Relaxed point defects in Sb2Se3 (R-3m)

Each is one defect in a periodic cell, named by the atoms that it adds and removes. Nearby atoms may have rearranged, and its site needn't be the most stable one. Unless it was free, the lattice is the bulk crystal's, which may come from another functional.

One interstitial H atom (HSb20Se30, charge +1), loosely relaxed in r2SCAN+rVV10:
51
Lattice="10.0743 -3.4898 0 -4.0297 2.3266 -9.664 0 13.9594 0" pbc="T T T"
Se -2.023 5.81 -9.662
Se -2 12.775 -9.651
Se -4.029 16.276 -9.662
Se 0.003 2.335 -9.632
Se 4.029 2.326 -9.642
Se 6.04 5.815 -9.61
Se 0.005 9.304 -9.638
Se 4.034 9.303 -9.636
Se 2.024 12.781 -9.637
Sb 2.014 1.137 -7.766
Sb 6.026 1.16 -7.782
Sb -0.014 4.61 -7.752
Sb 4.031 4.597 -7.759
Sb 6.035 8.032 -7.819
Sb -1.999 8.111 -7.769
Sb -0.017 11.623 -7.785
Sb 4.031 11.644 -7.788
Sb -1.992 15.115 -7.757
Sb 2.016 8.167 -7.695
Se 4.007 0.004 -6.217
Se -2.029 3.489 -6.222
Se 1.989 3.465 -6.215
Se 6.02 3.473 -6.226
Se -0.01 6.963 -6.207
Se 4.027 6.955 -6.228
Se -2.036 10.44 -6.243
Se 2.005 10.45 -6.212
Se 6.031 10.464 -6.22
Se -0.021 13.953 -6.214
H 6.05 11.683 -4.65
Se 6.078 -1.262 -3.492
Se 0.027 2.309 -3.406
Se 4.059 2.367 -3.378
Se 8.052 2.368 -3.382
Se 2.013 5.822 -3.423
Se 6.066 5.833 -3.412
Se 0.03 9.305 -3.42
Se 4.042 9.288 -3.389
Se 8.1 9.278 -3.409
Se 2.044 12.773 -3.413
Sb 8.095 -2.385 -1.862
Sb -0.013 4.63 -1.875
Sb 3.991 4.708 -1.883
Sb 8.073 4.704 -1.889
Sb 2.013 8.151 -1.854
Sb 0.015 11.633 -1.865
Sb 3.999 11.6 -1.859
Sb 2.032 1.169 -1.848
Sb 6.035 1.357 -1.758
Sb 6.052 8.138 -1.832
Se 6.047 3.449 -0.06

One interstitial H atom (HSb20Se30, charge -1), loosely relaxed in r2SCAN+rVV10:
51
Lattice="10.0743 -3.4898 0 -4.0297 2.3266 -9.664 0 13.9594 0" pbc="T T T"
Se 4.06 9.305 -9.661
Sb 4.029 4.625 -7.864
Sb -1.984 8.107 -7.85
Sb 2.036 8.118 -7.877
Sb -2.038 15.15 -7.853
Sb 1.962 1.149 -7.811
Sb 6.022 1.178 -7.833
Sb 0.003 4.635 -7.825
Sb 0.038 11.591 -7.811
Sb 4.024 11.67 -7.847
Sb 6.073 8.175 -6.801
Se 3.958 0.054 -6.283
Se -2.007 3.521 -6.302
Se 1.966 3.461 -6.281
Se 6.026 3.487 -6.281
Se -0.008 6.936 -6.304
Se 2.045 10.487 -6.286
Se -0.059 13.957 -6.262
Se 3.788 6.815 -6.192
Se -1.707 10.225 -6.162
Se 5.986 10.902 -6.143
H 6.119 8.212 -5.066
Se -0.005 2.304 -3.462
Se 4.04 2.327 -3.476
Se 2.017 12.751 -3.454
Se 6.074 -1.104 -3.429
Se 8.091 2.368 -3.421
Se 2.003 5.807 -3.413
Se 6.075 5.795 -3.407
Se 0.072 9.28 -3.39
Se 4.002 9.301 -3.387
Se 8.089 9.278 -3.419
Sb 8.066 -2.288 -1.949
Sb 6.031 1.147 -1.923
Sb 1.982 1.154 -1.948
Sb 4.019 4.649 -1.926
Sb 0.031 11.618 -1.859
Sb 8.076 4.647 -1.837
Sb 0.001 4.738 -1.827
Sb 6.111 8.126 -1.818
Sb 2.024 8.173 -1.842
Sb 3.954 11.59 -1.825
Se 0.007 0.013 -0.043
Se 4.01 0.018 -0.043
Se 8.038 -0.015 -0.022
Se 2.003 3.453 -0.049
Se 6.051 3.51 -0.034
Se 10.064 3.486 -0.001
Se 4.048 6.953 -0.001
Se 1.994 10.449 -0.039
Se 6.021 10.472 -0.032
